Relaxed structures: Bi(0001) on SiO2(111) (α-cristobalite structure)

The metal film is strained to fit the substrate, and the learned potential PET-MAD placed it. DFT then relaxed the substrate's upper half and the film's two nearest planes, with the rest of the film rigid.

The strained film alone (36 Bi atoms), relaxed in r2SCAN+rVV10:
36
Lattice="3.4627 7.5825 0 -10.388 7.5825 0 0 0 35.118" pbc="T T F"
Bi -0.678 3.856 19.601
Bi -8.164 7.648 19.601
Bi -3.566 7.654 19.604
Bi 1.055 7.655 19.602
Bi -6.444 11.445 19.591
Bi -1.837 11.445 19.605
Bi -2.879 2.591 21.218
Bi -5.771 6.388 21.215
Bi -1.144 6.376 21.214
Bi -8.638 10.171 21.21
Bi -4.036 10.176 21.213
Bi -6.909 13.963 21.21
Bi -0.804 1.515 23.75
Bi -3.689 5.306 23.75
Bi 0.928 5.306 23.75
Bi -6.575 9.098 23.75
Bi -1.958 9.098 23.75
Bi -4.843 12.889 23.75
Bi -1.188 4.043 25.362
Bi -8.691 7.834 25.362
Bi -4.074 7.834 25.362
Bi 0.543 7.834 25.362
Bi -6.96 11.625 25.362
Bi -2.343 11.625 25.362
Bi -3.304 2.779 27.761
Bi -6.19 6.57 27.761
Bi -1.573 6.57 27.761
Bi -9.076 10.361 27.761
Bi -4.459 10.361 27.761
Bi -7.344 14.153 27.761
Bi -0.804 1.515 29.374
Bi -3.689 5.306 29.374
Bi 0.928 5.306 29.374
Bi -6.575 9.098 29.374
Bi -1.958 9.098 29.374
Bi -4.843 12.889 29.374

The substrate's slab alone (64 O and 32 Si atoms), relaxed in r2SCAN+rVV10:
96
Lattice="3.4627 7.5825 0 -10.388 7.5825 0 0 0 35.118" pbc="T T F"
O -2.411 3.784 5.529
O -7.701 6.009 5.5
O -0.775 6.009 5.5
O -5.874 11.367 5.529
Si -2.127 5.378 5.773
Si -5.589 12.96 5.773
O -1.011 1.303 6.311
O -3.414 6.261 6.253
O -4.474 8.885 6.311
O -6.877 13.843 6.253
Si -2.056 2.553 6.587
Si -5.518 10.136 6.587
O -6.952 9.458 6.882
O -0.027 9.458 6.882
Si -3.734 7.641 7.12
Si 3.191 7.641 7.12
O -9.209 8.147 7.672
O -2.284 8.147 7.672
O 1.288 3.142 7.768
O -1.386 3.483 7.755
O -2.175 10.724 7.768
O -4.848 11.066 7.755
Si -8.193 9.394 7.913
Si -1.268 9.394 7.913
O -4.711 7.22 8.347
O 2.214 7.22 8.347
Si 0.019 3.789 8.517
Si -3.444 11.372 8.517
O -6.625 5.366 8.651
O 0.3 5.366 8.651
Si -5.535 6.3 9.413
Si 1.39 6.3 9.413
O -7.479 9.394 9.361
O -0.554 9.394 9.361
O -0.203 3.077 9.958
O -3.666 10.66 9.958
O -4.538 5.367 10.265
O 2.387 5.367 10.265
O -6.409 7.231 10.412
O 0.516 7.231 10.412
Si -6.932 8.723 10.718
Si -0.007 8.723 10.718
O -2.21 4.555 10.861
O -5.673 12.137 10.861
Si -1.303 3.244 11.119
Si -4.766 10.826 11.119
O -2.21 1.932 11.377
O -5.673 9.515 11.377
Si -3.463 5.339 11.508
Si -6.925 12.921 11.508
O -8.101 8.747 11.801
O -1.175 8.747 11.801
O -2.889 6.787 11.88
O -6.351 14.37 11.88
O -0.466 3.417 12.506
O -3.929 11 12.506
O -4.311 4.766 12.754
Si -8.896 7.754 12.78
Si -1.971 7.754 12.78
O -7.774 12.349 12.754
O 0.463 1.09 13.597
O -3 8.673 13.597
O -7.862 6.952 13.718
O -0.937 6.952 13.718
Si 0.001 2.612 13.821
Si -3.461 10.195 13.821
Si -4.858 4.79 14.292
Si 2.068 4.79 14.292
O 1.197 3.441 14.522
O -2.266 11.024 14.521
O -1.275 2.414 14.793
O -5.704 6.073 14.798
O 1.221 6.073 14.798
O -4.738 9.996 14.793
O -3.446 4.674 15.104
O -6.909 12.256 15.104
Si -7.223 6.799 15.224
Si -0.298 6.799 15.224
O -6.441 8.196 15.829
O 0.484 8.196 15.829
O -0.936 5.356 15.924
O -4.398 12.939 15.924
O -8.724 7.7 15.954
O -1.798 7.7 15.954
Si -1.893 1.751 16.117
Si -5.355 9.334 16.117
Si -2.371 4.687 16.299
Si -5.834 12.27 16.299
Si -10.008 7.342 16.723
Si -3.083 7.342 16.723
O -2.289 3.155 16.929
O -5.752 10.738 16.929
O -0.72 0.872 16.973
O -4.183 8.454 16.973
O -3.132 5.852 17.315
O -6.595 13.434 17.315

The strained film alone (36 Bi atoms), relaxed in r2SCAN+rVV10:
36
Lattice="3.4627 7.5825 0 -10.388 7.5825 0 0 0 35.118" pbc="T T F"
Bi -0.265 2.914 19.088
Bi -7.767 6.706 19.088
Bi -3.151 6.706 19.088
Bi 1.466 6.706 19.088
Bi -6.036 10.497 19.088
Bi -1.419 10.497 19.088
Bi -5.348 5.434 20.702
Bi -0.731 5.434 20.702
Bi -8.234 9.226 20.702
Bi -3.617 9.226 20.702
Bi 1 9.226 20.702
Bi -6.503 13.017 20.702
Bi -0.502 0.587 23.31
Bi -3.388 4.378 23.31
Bi 1.229 4.378 23.31
Bi -6.273 8.169 23.31
Bi -1.656 8.169 23.31
Bi -4.542 11.96 23.31
Bi -0.887 3.114 24.923
Bi -8.389 6.905 24.923
Bi -3.772 6.905 24.923
Bi 0.845 6.905 24.923
Bi -6.658 10.697 24.923
Bi -2.041 10.697 24.923
Bi -5.888 5.642 27.321
Bi -1.271 5.642 27.321
Bi -8.774 9.433 27.321
Bi -4.157 9.433 27.321
Bi 0.46 9.433 27.321
Bi -7.043 13.224 27.321
Bi -0.502 0.587 28.934
Bi -3.388 4.378 28.934
Bi 1.229 4.378 28.934
Bi -6.273 8.169 28.934
Bi -1.656 8.169 28.934
Bi -4.542 11.96 28.934
